Relaxed surfaces of Y15N19Zr2 (P4/mmm)

Miller indices refer to the conventional cell with roughly a = 3.4 Å, c = 45.5 Å. A slab's termination, or an adsorbate's site, needn't be the most stable one. Unless it was free, the lattice is the bulk crystal's, which may come from another functional.

A (001) slab (19 N, 15 Y and 2 Zr atoms), relaxed in r2SCAN with the first 28 atoms held:
36
Lattice="3.4161 0 0 0 3.4161 0 0 0 58.0467" pbc="T T F"
Y 1.708 1.708 13.746
N 0 0 13.926
Zr 0 0 16.135
N 1.708 1.708 16.148
N 0 0 18.37
Y 1.708 1.708 18.526
N 1.708 1.708 20.92
Y 0 0 21.013
N 0 0 23.391
Y 1.708 1.708 23.46
Y 0 0 25.912
N 1.708 1.708 25.871
N 0 0 28.344
Y 1.708 1.708 28.364
Y 0 0 30.817
N 1.708 1.708 30.817
N 0 0 33.289
Y 1.708 1.708 33.269
Y 0 0 35.721
N 1.708 1.708 35.762
N 0 0 38.242
Y 1.708 1.708 38.173
Y 0 0 40.621
N 1.708 1.708 40.713
Y 1.708 1.708 43.107
N 0 0 43.263
Zr 0 0 45.498
N 1.708 1.708 45.485
N 0 0 7.632
N 0 0 8.737
Y 0 0 11.283
N 1.708 1.708 11.424
N 0 0 47.802
Y 1.708 1.708 47.853
Y 0 0 50.249
N 1.708 1.708 50.221

A (110) slab (95 N, 75 Y and 10 Zr atoms), relaxed in r2SCAN:
180
Lattice="4.8311 0 0 0 45.2086 0 0 0 24.9623" pbc="T T F"
Y 0 0 7.631
Y 2.416 2.435 7.632
Y 0 4.868 7.631
Y 2.416 7.309 7.636
Y 0 9.733 7.648
Y 0 35.476 7.648
Y 2.416 37.9 7.636
Y 0 40.34 7.631
Y 2.416 42.773 7.632
N 2.416 0 7.666
N 0 2.457 7.665
N 2.416 4.914 7.662
N 0 7.388 7.661
N 2.416 9.841 7.679
Y 2.416 12.244 7.697
N 0 12.428 7.729
Y 2.416 16.945 7.741
Y 2.416 28.264 7.741
N 0 32.781 7.729
Y 2.416 32.965 7.697
N 2.416 35.368 7.679
N 0 37.82 7.661
N 2.416 40.295 7.662
N 0 42.751 7.665
N 0 16.793 7.773
N 2.416 19.198 7.841
Y 0 19.395 7.815
N 0 22.043 7.776
N 0 23.166 7.776
Y 0 25.814 7.815
N 2.416 26.011 7.841
N 0 28.416 7.773
N 2.416 14.576 7.944
N 2.416 30.632 7.944
Zr 0 14.597 7.988
Zr 0 30.612 7.988
N 0 0 9.998
Y 2.416 0 10.027
Y 0 2.439 10.027
N 2.416 2.444 9.997
N 0 4.889 9.995
Y 2.416 4.877 10.028
Y 0 7.307 10.031
N 2.416 7.335 9.995
Y 2.416 9.737 10.036
N 0 9.781 10.002
N 0 35.428 10.002
Y 2.416 35.471 10.036
Y 0 37.902 10.031
N 2.416 37.874 9.995
N 0 40.32 9.995
Y 2.416 40.332 10.028
Y 0 42.77 10.027
N 2.416 42.765 9.997
Y 0 12.15 10.099
N 2.416 12.289 10.06
N 0 14.58 10.111
N 2.416 16.824 10.104
Y 0 17.027 10.148
N 0 19.335 10.052
Y 2.416 19.567 10.093
Y 2.416 25.642 10.093
N 0 25.873 10.052
Y 0 28.182 10.148
N 2.416 28.385 10.104
N 0 30.628 10.111
N 2.416 32.92 10.06
Y 0 33.059 10.099
Zr 2.416 14.589 10.16
N 2.416 22.04 10.172
N 2.416 23.168 10.172
Zr 2.416 30.619 10.16
Y 0 0 12.481
N 2.416 0 12.481
N 0 2.444 12.481
Y 2.416 2.439 12.481
Y 0 4.875 12.481
N 2.416 4.885 12.481
N 0 7.335 12.481
Y 2.416 7.307 12.481
Y 0 9.713 12.481
N 2.416 9.769 12.481
Y 2.416 12.169 12.481
N 0 12.305 12.481
Zr 0 14.572 12.481
N 2.416 14.571 12.481
N 0 16.813 12.481
Y 2.416 17.024 12.481
N 2.416 19.326 12.481
Y 0 19.625 12.481
N 0 22.035 12.481
N 0 23.173 12.481
Y 0 25.584 12.481
N 2.416 25.883 12.481
Y 2.416 28.185 12.481
N 0 28.395 12.481
Zr 0 30.637 12.481
N 2.416 30.637 12.481
N 0 32.903 12.481
Y 2.416 33.04 12.481
N 2.416 35.439 12.481
Y 0 35.496 12.481
N 0 37.874 12.481
Y 2.416 37.901 12.481
Y 0 40.334 12.481
N 2.416 40.323 12.481
N 0 42.765 12.481
Y 2.416 42.769 12.481
Zr 2.416 14.589 14.802
Y 0 17.027 14.814
N 2.416 22.04 14.791
N 2.416 23.168 14.791
Y 0 28.182 14.814
Zr 2.416 30.619 14.802
Y 2.416 0 14.935
Y 0 2.439 14.935
Y 2.416 4.877 14.935
Y 0 7.307 14.931
Y 2.416 9.737 14.926
Y 0 12.15 14.863
N 2.416 12.289 14.903
N 0 14.58 14.852
N 2.416 16.824 14.858
N 0 19.335 14.911
Y 2.416 19.567 14.869
Y 2.416 25.642 14.869
N 0 25.873 14.911
N 2.416 28.385 14.858
N 0 30.628 14.852
N 2.416 32.92 14.903
Y 0 33.059 14.863
Y 2.416 35.471 14.926
Y 0 37.902 14.931
Y 2.416 40.332 14.935
Y 0 42.77 14.935
N 0 0 14.964
N 2.416 2.444 14.965
N 0 4.889 14.967
N 2.416 7.335 14.967
N 0 9.781 14.96
N 0 35.428 14.96
N 2.416 37.874 14.967
N 0 40.32 14.967
N 2.416 42.765 14.965
Zr 0 14.597 16.975
N 2.416 14.576 17.019
Zr 0 30.612 16.975
N 2.416 30.632 17.019
N 2.416 19.198 17.121
Y 0 19.395 17.148
Y 0 25.814 17.148
N 2.416 26.011 17.121
N 0 12.428 17.233
N 0 16.793 17.19
Y 2.416 16.945 17.221
N 0 22.043 17.186
N 0 23.166 17.186
Y 2.416 28.264 17.221
N 0 28.416 17.19
N 0 32.781 17.233
Y 0 0 17.331
N 2.416 0 17.296
Y 2.416 2.435 17.331
N 0 2.457 17.297
Y 0 4.868 17.331
N 2.416 4.914 17.3
Y 2.416 7.309 17.326
N 0 7.388 17.301
Y 0 9.733 17.315
N 2.416 9.841 17.284
Y 2.416 12.244 17.266
Y 2.416 32.965 17.266
N 2.416 35.368 17.284
Y 0 35.476 17.315
N 0 37.82 17.301
Y 2.416 37.9 17.326
Y 0 40.34 17.331
N 2.416 40.295 17.3
N 0 42.751 17.297
Y 2.416 42.773 17.331

A (112) slab (95 N, 75 Y and 10 Zr atoms), relaxed in r2SCAN:
180
Lattice="4.8311 0 0 0 45.466 0 0 0 29.0687" pbc="T T F"
Y 0 25.908 7.774
N 2.416 25.942 7.811
Y 2.416 28.202 8.014
N 0 28.277 8.049
Zr 0 30.477 8.535
N 2.416 30.486 8.48
N 0 32.639 8.506
Y 2.416 32.821 8.499
N 2.416 35.2 8.734
Y 0 35.294 8.718
N 0 37.625 8.977
Y 2.416 37.694 8.959
Y 0 40.113 9.206
N 2.416 40.076 9.235
N 0 42.51 9.492
Y 2.416 42.529 9.458
Y 0 44.949 9.708
N 2.416 44.948 9.745
N 2.416 21.673 9.923
N 0 1.922 9.997
Y 2.416 1.904 9.96
N 2.416 22.778 10.004
Y 2.416 25.383 10.033
N 0 25.547 9.985
Y 0 4.324 10.212
N 2.416 4.364 10.248
Y 0 27.828 10.427
N 2.416 27.971 10.367
N 0 6.826 10.505
Y 2.416 6.751 10.471
N 0 30.232 10.642
Y 0 9.164 10.74
Zr 2.416 30.227 10.697
N 2.416 9.266 10.782
N 2.416 32.517 10.843
Y 0 32.634 10.905
Y 2.416 11.66 11.059
N 0 11.835 11.11
N 0 35.003 11.054
Y 2.416 35.028 11.094
Y 0 37.441 11.342
N 2.416 37.424 11.306
Zr 0 13.973 11.609
N 2.416 13.952 11.568
N 0 16.163 11.637
Y 2.416 16.34 11.627
N 0 39.849 11.559
Y 2.416 39.855 11.59
Y 0 42.276 11.842
N 2.416 42.275 11.813
N 2.416 18.553 12.006
Y 0 18.809 11.981
N 0 21.331 12.124
N 0 44.702 12.065
Y 2.416 44.699 12.092
N 0 22.462 12.232
Y 0 1.657 12.344
N 2.416 1.664 12.315
Y 0 24.939 12.422
N 2.416 25.233 12.422
N 0 4.094 12.565
Y 2.416 4.08 12.596
Y 2.416 27.531 12.73
N 0 27.724 12.749
N 2.416 6.526 12.82
Y 0 6.495 12.852
Zr 0 29.97 13
N 2.416 29.967 12.995
Y 2.416 8.911 13.113
N 0 8.957 13.084
N 0 32.226 13.252
Y 2.416 32.354 13.266
Y 0 11.304 13.435
N 2.416 11.446 13.413
N 2.416 34.739 13.521
Y 0 34.79 13.527
N 0 13.719 13.719
Zr 2.416 13.723 13.765
N 0 37.155 13.778
Y 2.416 37.181 13.779
N 2.416 15.951 13.967
Y 0 16.155 14.022
Y 0 39.597 14.032
N 2.416 39.587 14.032
N 0 18.464 14.228
Y 2.416 18.682 14.263
N 0 42.012 14.284
Y 2.416 42.016 14.283
N 2.416 21.144 14.494
Y 0 44.439 14.534
N 2.416 44.439 14.534
N 2.416 22.268 14.575
N 0 1.401 14.785
Y 2.416 1.396 14.785
Y 2.416 24.73 14.806
N 0 24.949 14.84
Y 0 3.815 15.037
N 2.416 3.826 15.037
Y 0 27.257 15.046
N 2.416 27.462 15.102
Y 2.416 6.232 15.29
N 0 6.257 15.29
Zr 2.416 29.69 15.304
N 0 29.694 15.35
Y 0 8.623 15.542
N 2.416 8.674 15.547
Y 0 32.109 15.634
N 2.416 31.966 15.656
Y 2.416 11.059 15.803
N 0 11.186 15.817
N 0 34.456 15.985
Y 2.416 34.502 15.956
Zr 0 13.442 16.069
N 2.416 13.446 16.073
Y 0 36.918 16.216
N 2.416 36.887 16.249
N 0 15.689 16.32
Y 2.416 15.882 16.339
N 0 39.318 16.504
Y 2.416 39.333 16.473
N 2.416 18.179 16.647
Y 0 18.474 16.647
Y 0 41.756 16.725
N 0 20.951 16.837
N 2.416 41.749 16.754
N 0 22.081 16.945
N 0 44.177 17.004
Y 2.416 44.179 16.976
Y 0 24.603 17.087
N 2.416 24.859 17.063
Y 0 1.136 17.227
N 2.416 1.137 17.256
Y 2.416 27.073 17.442
N 0 27.25 17.431
N 0 3.563 17.51
Y 2.416 3.558 17.478
Zr 0 29.44 17.459
N 2.416 29.46 17.501
Y 0 5.971 17.727
N 2.416 5.988 17.763
N 0 8.41 18.015
Y 2.416 8.384 17.975
N 0 31.577 17.959
Y 2.416 31.753 18.01
Y 0 10.779 18.163
N 2.416 10.895 18.226
N 2.416 34.147 18.286
Y 0 34.249 18.329
N 0 13.181 18.426
Zr 2.416 13.185 18.372
Y 0 15.585 18.642
N 0 36.587 18.564
Y 2.416 36.661 18.597
N 2.416 15.441 18.701
N 2.416 39.049 18.821
Y 0 39.089 18.857
Y 2.416 18.03 19.035
N 0 17.866 19.083
N 2.416 20.635 19.064
N 2.416 21.739 19.146
N 0 41.491 19.072
Y 2.416 41.509 19.109
N 2.416 43.931 19.324
Y 0 43.93 19.36
N 0 0.903 19.577
Y 2.416 0.884 19.611
N 2.416 3.337 19.833
Y 0 3.3 19.862
Y 2.416 5.719 20.11
N 0 5.787 20.092
N 2.416 8.213 20.334
Y 0 8.119 20.35
Zr 0 12.936 20.533
Y 2.416 10.592 20.569
N 0 10.774 20.563
N 2.416 12.927 20.589
N 0 15.135 21.019
Y 2.416 15.21 21.055
Y 0 17.504 21.294
N 2.416 17.471 21.258

A (111) slab (95 N, 75 Y and 10 Zr atoms), relaxed in r2SCAN with the first 66 atoms held:
180
Lattice="4.8311 0 0 2.4156 45.2731 0 0 0 27.2293" pbc="T T F"
Y 2.416 2.191 11.429
N 4.831 2.211 11.43
Y 4.831 4.639 11.56
N 2.416 4.681 11.562
Y 2.416 7.088 11.691
N 4.831 7.157 11.694
Y 4.831 9.532 11.821
N 2.416 9.625 11.826
Y 2.416 12.016 11.954
N 4.831 12.171 11.962
N 2.416 14.39 12.081
Zr 4.831 14.403 12.082
N 4.831 16.609 12.199
Y 2.416 16.788 12.209
N 2.416 19.088 12.332
Y 4.831 19.294 12.343
N 4.831 21.753 12.474
N 4.831 22.876 12.534
Y 4.831 25.334 12.666
N 2.416 25.541 12.677
Y 2.416 27.841 12.8
N 4.831 28.02 12.809
N 2.416 30.239 12.928
Zr 4.831 30.226 12.927
N 4.831 32.458 13.046
Y 2.416 32.613 13.055
N 2.416 35.004 13.182
Y 4.831 35.096 13.187
Y 2.416 37.54 13.318
N 4.831 37.472 13.314
N 2.416 39.948 13.446
Y 4.831 39.989 13.449
Y 2.416 42.438 13.579
N 4.831 42.418 13.578
N 2.416 44.886 13.71
Y 4.831 44.886 13.71
N 2.416 2.082 13.842
Y 4.831 2.062 13.841
Y 2.416 4.511 13.972
N 4.831 4.552 13.974
N 2.416 7.028 14.107
Y 4.831 6.959 14.103
Y 2.416 9.403 14.233
N 4.831 9.496 14.238
Y 4.831 11.887 14.366
N 2.416 12.042 14.374
Zr 2.416 14.274 14.494
N 4.831 14.261 14.493
N 2.416 16.48 14.612
Y 4.831 16.659 14.621
N 4.831 18.959 14.744
Y 2.416 19.166 14.755
N 2.416 21.624 14.886
N 2.416 22.747 14.946
Y 2.416 25.205 15.078
N 4.831 25.412 15.089
Y 4.831 27.712 15.212
N 2.416 27.891 15.221
Zr 2.416 30.097 15.339
N 4.831 30.11 15.34
N 2.416 32.329 15.458
Y 4.831 32.484 15.467
N 4.831 34.875 15.594
Y 2.416 34.967 15.599
N 2.416 37.343 15.726
Y 4.831 37.411 15.73
N 4.831 22.115 7.743
N 4.831 23.217 7.829
Y 4.831 25.805 7.989
N 2.416 25.941 8.029
Y 2.416 28.192 8.055
N 4.831 28.319 8.097
N 4.831 32.684 8.306
Y 2.416 32.865 8.278
N 2.416 30.529 8.382
Zr 4.831 30.508 8.437
N 2.416 35.271 8.394
Y 4.831 35.377 8.369
N 4.831 37.729 8.51
Y 2.416 37.806 8.49
N 2.416 40.217 8.645
Y 4.831 40.256 8.619
Y 2.416 42.702 8.753
N 4.831 42.687 8.783
N 2.416 45.165 8.926
Y 4.831 45.153 8.893
Y 4.831 2.326 9.041
N 2.416 2.36 9.075
Y 2.416 4.77 9.177
N 4.831 4.82 9.21
Y 4.831 7.224 9.311
N 2.416 7.3 9.34
Y 2.416 9.655 9.449
N 4.831 9.75 9.475
Y 4.831 12.157 9.57
N 2.416 12.325 9.611
N 2.416 16.689 9.845
Y 4.831 16.861 9.812
Zr 2.416 14.502 9.936
N 4.831 14.477 9.884
N 4.831 19.078 10.081
Y 2.416 19.314 10.062
N 2.416 21.806 10.143
N 2.416 22.935 10.203
N 4.831 25.669 10.229
Y 2.416 25.432 10.265
N 2.416 28.157 10.428
Y 4.831 27.966 10.46
Zr 2.416 30.375 10.595
N 4.831 30.387 10.569
N 2.416 32.678 10.635
Y 4.831 32.811 10.684
N 4.831 35.189 10.71
Y 2.416 35.23 10.753
N 2.416 37.647 10.837
Y 4.831 37.671 10.878
Y 2.416 40.114 11.004
N 4.831 40.106 10.973
N 2.416 42.565 11.108
Y 4.831 42.565 11.137
N 4.831 45.023 11.247
Y 2.416 45.014 11.277
N 4.831 39.827 15.913
Y 2.416 39.853 15.88
Y 4.831 42.303 16.022
N 2.416 42.288 16.05
N 4.831 44.75 16.185
Y 2.416 44.755 16.158
Y 2.416 1.934 16.291
N 4.831 1.935 16.324
Y 4.831 4.385 16.421
N 2.416 4.394 16.457
Y 2.416 6.829 16.544
N 4.831 6.853 16.585
N 2.416 9.31 16.712
Y 4.831 9.272 16.668
Y 2.416 11.691 16.733
N 4.831 11.819 16.788
Zr 4.831 14.118 16.824
N 2.416 14.111 16.853
Y 2.416 16.521 16.948
N 4.831 16.352 16.998
N 4.831 21.569 17.111
N 2.416 18.814 17.221
Y 4.831 19.041 17.161
N 4.831 22.696 17.152
Y 4.831 25.197 17.345
N 2.416 25.417 17.349
N 2.416 30.02 17.538
Zr 4.831 29.997 17.484
Y 2.416 27.64 17.609
N 4.831 27.803 17.573
N 4.831 32.168 17.81
Y 2.416 32.342 17.85
N 2.416 34.743 17.945
Y 4.831 34.844 17.972
N 4.831 37.188 18.085
Y 2.416 37.272 18.116
N 2.416 39.666 18.231
Y 4.831 39.724 18.267
N 4.831 42.143 18.374
Y 2.416 42.174 18.407
N 2.416 44.615 18.51
Y 4.831 44.624 18.543
N 2.416 1.817 18.646
Y 4.831 1.8 18.677
Y 2.416 4.245 18.807
N 4.831 4.288 18.781
Y 4.831 6.695 18.932
N 2.416 6.775 18.912
N 4.831 9.232 19.029
Zr 2.416 13.98 18.982
N 4.831 13.974 19.047
Y 2.416 9.121 19.051
Y 4.831 11.633 19.142
N 2.416 11.825 19.118
N 2.416 16.215 19.329
Y 4.831 16.294 19.362
N 4.831 18.563 19.412
Y 2.416 18.606 19.451

A (111) slab (95 N, 75 Y and 10 Zr atoms), relaxed in r2SCAN:
180
Lattice="4.8311 0 0 2.4156 45.2731 0 0 0 27.3007" pbc="T T F"
Y 4.839 25.946 7.817
N 2.4 26.065 7.838
Y 2.43 28.344 7.879
N 4.825 28.493 7.877
N 4.819 32.868 8.083
Y 2.426 33.063 8.065
N 2.274 30.715 8.152
Zr 4.933 30.697 8.199
N 2.409 35.441 8.197
Y 4.833 35.557 8.176
N 4.83 37.88 8.342
Y 2.415 37.964 8.324
N 2.415 40.335 8.508
Y 4.831 40.383 8.481
Y 2.415 42.796 8.642
N 4.831 42.771 8.674
N 2.415 45.208 8.837
Y 4.83 45.211 8.802
N 2.414 2.372 8.998
Y 4.829 2.353 8.963
Y 2.413 4.767 9.123
N 4.828 4.809 9.157
Y 4.827 7.187 9.289
N 2.411 7.264 9.318
Y 2.413 9.595 9.462
N 4.821 9.701 9.501
Y 4.836 12.077 9.683
N 2.4 12.258 9.724
N 4.83 24.644 9.845
Y 2.418 25.312 9.999
Zr 2.504 14.4 10.132
N 4.694 14.385 10.087
N 2.403 16.607 10.067
Y 4.842 16.745 10.058
N 4.831 26.041 10.097
N 2.402 21.691 10.185
N 2.407 22.804 10.184
Y 4.835 28.18 10.236
N 2.428 28.451 10.201
N 4.807 18.976 10.298
Y 2.42 19.132 10.262
N 4.846 30.606 10.327
Zr 2.416 30.578 10.399
N 2.423 32.879 10.422
Y 4.83 33.007 10.471
N 4.832 35.357 10.525
Y 2.416 35.401 10.565
N 2.416 37.781 10.68
Y 4.831 37.809 10.72
N 4.831 40.205 10.842
Y 2.416 40.216 10.877
N 2.415 42.63 11.006
Y 4.831 42.633 11.037
Y 2.415 45.051 11.198
N 4.83 45.053 11.168
N 4.83 2.203 11.328
Y 2.414 2.196 11.358
N 2.413 4.628 11.487
Y 4.829 4.614 11.519
N 4.828 7.054 11.649
Y 2.413 7.023 11.682
Y 4.827 9.431 11.849
N 2.412 9.479 11.817
N 4.833 11.967 12.044
Y 2.41 11.82 12.072
N 2.423 14.24 12.247
Zr 4.827 14.249 12.321
N 4.837 16.465 12.408
Y 4.833 25.273 12.352
N 2.417 25.629 12.379
Y 2.414 16.686 12.469
N 2.412 18.983 12.503
Y 2.419 27.936 12.506
Y 4.829 19.264 12.56
N 4.834 28.243 12.569
N 4.828 22.847 12.741
N 2.418 30.434 12.697
Zr 4.834 30.434 12.7
N 4.827 21.716 12.761
N 4.834 32.69 12.843
Y 2.418 32.833 12.852
N 2.417 35.201 13.006
Y 4.833 35.26 13.012
Y 2.417 37.643 13.17
N 4.833 37.616 13.167
N 2.417 40.044 13.328
Y 4.832 40.054 13.33
Y 2.416 42.468 13.49
N 4.832 42.464 13.489
N 2.416 44.886 13.65
Y 4.831 44.886 13.65
N 2.415 2.036 13.811
Y 4.831 2.032 13.811
Y 2.414 4.446 13.97
N 4.83 4.456 13.972
N 2.414 6.884 14.134
Y 4.83 6.856 14.131
Y 2.414 9.24 14.288
N 4.829 9.299 14.294
Y 4.828 11.667 14.448
N 2.413 11.809 14.458
N 2.42 22.783 14.539
Zr 2.412 14.066 14.6
N 4.829 14.066 14.603
N 2.419 21.653 14.56
N 2.412 16.257 14.732
Y 2.417 25.236 14.741
Y 4.828 16.564 14.795
N 4.834 25.516 14.798
Y 4.833 27.814 14.832
N 4.83 18.871 14.922
Y 2.414 19.226 14.948
N 2.41 28.035 14.893
Zr 2.419 30.251 14.98
N 4.824 30.26 15.054
Y 4.837 32.68 15.228
N 2.414 32.533 15.257
N 4.835 35.021 15.484
Y 2.419 35.069 15.452
Y 4.834 37.477 15.618
N 2.418 37.446 15.652
Y 2.417 39.886 15.782
N 4.833 39.872 15.814
Y 4.832 42.304 15.942
N 2.417 42.297 15.973
Y 2.416 44.722 16.103
N 4.832 44.72 16.133
Y 2.416 1.867 16.263
N 4.831 1.87 16.295
Y 4.831 4.284 16.423
N 2.415 4.295 16.459
Y 2.415 6.691 16.58
N 4.831 6.719 16.62
Y 4.831 9.098 16.736
N 2.415 9.142 16.775
Y 2.417 11.493 16.83
N 4.824 11.621 16.879
Zr 4.831 13.922 16.902
N 2.401 13.894 16.974
Y 4.827 25.368 17.039
N 2.44 25.524 17.003
N 4.818 16.049 17.1
Y 2.412 16.32 17.065
N 4.84 21.696 17.116
N 4.844 22.809 17.116
N 2.416 18.458 17.204
Y 2.405 27.755 17.243
N 4.844 27.893 17.234
N 2.552 30.115 17.213
Zr 4.743 30.1 17.168
Y 4.829 19.188 17.301
N 2.417 19.856 17.456
N 4.847 32.242 17.577
Y 2.41 32.423 17.618
N 2.426 34.799 17.8
Y 4.834 34.905 17.838
N 4.835 37.236 17.982
Y 2.419 37.312 18.012
N 2.418 39.691 18.144
Y 4.834 39.733 18.177
Y 2.417 42.147 18.338
N 4.833 42.128 18.302
N 2.416 44.565 18.464
Y 4.832 44.562 18.498
N 2.416 1.728 18.627
Y 4.832 1.704 18.659
Y 2.416 4.117 18.82
N 4.832 4.165 18.792
Y 4.832 6.536 18.977
N 2.417 6.62 18.958
Y 2.414 8.943 19.125
N 4.838 9.058 19.104
Zr 2.314 13.803 19.102
N 4.973 13.785 19.149
Y 4.821 11.437 19.236
N 2.428 11.632 19.217
N 2.422 16.007 19.424
Y 4.817 16.156 19.422
N 4.847 18.435 19.462
Y 2.408 18.554 19.484

A (111) slab (95 N, 75 Y and 10 Zr atoms), relaxed in r2SCAN with the first 66 atoms held:
180
Lattice="4.8311 0 0 2.4156 45.2731 0 0 0 27.2329" pbc="T T F"
N 2.416 16.48 11.491
Y 4.831 16.659 11.501
N 4.831 18.959 11.624
Y 2.416 19.166 11.635
N 2.416 21.624 11.766
N 2.416 22.747 11.826
Y 2.416 25.205 11.958
N 4.831 25.412 11.969
Y 4.831 27.712 12.092
N 2.416 27.891 12.101
Zr 2.416 30.097 12.219
N 4.831 30.11 12.22
N 2.416 32.329 12.338
Y 4.831 32.484 12.347
N 4.831 34.875 12.474
Y 2.416 34.967 12.479
N 2.416 37.343 12.606
Y 4.831 37.411 12.61
N 4.831 39.819 12.738
Y 2.416 39.86 12.741
N 2.416 42.289 12.87
Y 4.831 42.309 12.871
Y 2.416 44.758 13.002
N 4.831 44.758 13.002
Y 2.416 1.933 13.133
N 4.831 1.953 13.134
N 2.416 4.423 13.266
Y 4.831 4.382 13.264
Y 2.416 6.831 13.395
N 4.831 6.899 13.398
Y 4.831 9.275 13.525
N 2.416 9.367 13.53
Y 2.416 11.758 13.658
N 4.831 11.913 13.666
N 2.416 14.132 13.785
Zr 4.831 14.145 13.786
N 4.831 16.351 13.904
Y 2.416 16.53 13.913
N 2.416 18.83 14.036
Y 4.831 19.037 14.047
N 4.831 21.495 14.178
N 4.831 22.618 14.238
Y 4.831 25.076 14.37
N 2.416 25.283 14.381
Y 2.416 27.583 14.504
N 4.831 27.762 14.513
N 2.416 29.981 14.632
Zr 4.831 29.968 14.631
N 4.831 32.2 14.75
Y 2.416 32.355 14.759
N 2.416 34.746 14.886
Y 4.831 34.839 14.891
N 4.831 37.214 15.018
Y 2.416 37.283 15.022
N 2.416 39.69 15.151
Y 4.831 39.732 15.153
Y 2.416 42.18 15.284
N 4.831 42.16 15.283
N 2.416 44.629 15.414
Y 4.831 44.629 15.414
N 2.416 1.824 15.546
Y 4.831 1.804 15.545
Y 2.416 4.253 15.676
N 4.831 4.294 15.678
Y 4.831 6.702 15.807
N 2.416 6.77 15.811
Y 2.416 35.503 7.562
N 4.831 35.509 7.646
N 2.416 37.717 7.817
Y 4.831 37.779 7.791
Y 2.416 40.193 7.917
N 4.831 40.194 7.953
Y 4.831 42.606 8.043
N 2.416 42.595 8.083
Y 2.416 45.041 8.168
N 4.831 45.054 8.205
Y 2.416 2.207 8.298
N 4.831 2.234 8.335
Y 4.831 4.646 8.429
N 2.416 4.695 8.463
Y 2.416 7.091 8.566
N 4.831 7.174 8.596
Y 4.831 9.515 8.706
N 2.416 9.624 8.743
Y 2.416 12.017 8.875
N 4.831 12.197 8.918
Y 2.416 16.715 9.12
N 2.416 14.336 9.221
N 4.831 16.551 9.153
Zr 4.831 14.347 9.264
N 2.416 18.954 9.369
Y 4.831 19.185 9.367
N 4.831 21.731 9.48
N 4.831 22.858 9.54
Y 4.831 25.408 9.703
N 2.416 25.628 9.727
Y 2.416 27.87 9.7
N 4.831 28.018 9.752
N 2.416 34.966 9.854
Y 4.831 35.035 9.872
N 2.416 30.229 10.022
N 4.831 32.359 10.001
Y 2.416 32.528 9.967
Zr 4.831 30.205 10.076
N 4.831 37.535 10.156
Y 2.416 37.572 10.186
N 2.416 39.982 10.269
Y 4.831 40.015 10.306
Y 2.416 42.466 10.433
N 4.831 42.455 10.408
N 2.416 44.905 10.529
Y 4.831 44.908 10.557
N 2.416 2.088 10.658
Y 4.831 2.08 10.686
Y 2.416 4.526 10.818
N 4.831 4.543 10.785
N 2.416 7 10.918
Y 4.831 6.966 10.956
Y 2.416 9.406 11.093
N 4.831 9.456 11.06
N 2.416 11.964 11.239
Y 4.831 11.822 11.275
N 4.831 14.241 11.392
Zr 2.416 14.255 11.432
Y 2.416 9.151 15.944
N 4.831 9.194 15.99
Y 4.831 11.566 16.03
N 2.416 11.703 16.078
Zr 2.416 13.998 16.123
N 4.831 13.983 16.158
N 2.416 16.216 16.289
Y 4.831 16.406 16.266
Y 2.416 18.897 16.443
N 4.831 18.691 16.469
N 2.416 21.331 16.555
N 2.416 22.457 16.608
Y 2.416 24.881 16.731
N 4.831 25.106 16.78
Y 4.831 27.397 16.83
N 2.416 27.621 16.887
Zr 2.416 29.804 16.931
N 4.831 29.837 16.955
N 4.831 34.726 17.224
Y 2.416 34.801 17.243
N 2.416 32.186 17.298
Y 4.831 32.351 17.253
N 2.416 37.128 17.374
Y 4.831 37.175 17.398
Y 2.416 39.616 17.536
N 4.831 39.591 17.504
N 2.416 42.044 17.633
Y 4.831 42.055 17.666
Y 2.416 44.504 17.798
N 4.831 44.509 17.765
Y 2.416 1.681 17.929
N 4.831 1.7 17.897
N 2.416 4.165 18.03
Y 4.831 4.129 18.059
Y 2.416 6.578 18.188
N 4.831 6.638 18.174
Y 4.831 8.997 18.327
N 2.416 9.093 18.308
N 2.416 13.842 18.33
Zr 4.831 13.869 18.285
Y 2.416 11.504 18.434
N 4.831 11.68 18.409
N 4.831 16.036 18.624
Y 2.416 16.194 18.672
N 2.416 18.437 18.682
Y 4.831 18.646 18.714
N 4.831 21.196 18.877
N 4.831 22.321 18.931
Y 4.831 24.883 19.018
N 2.416 25.084 19.003
Zr 4.831 29.627 19.086
N 4.831 27.419 19.215
N 2.416 29.68 19.176
Y 2.416 27.296 19.251
N 4.831 31.653 19.528
Y 2.416 31.801 19.566
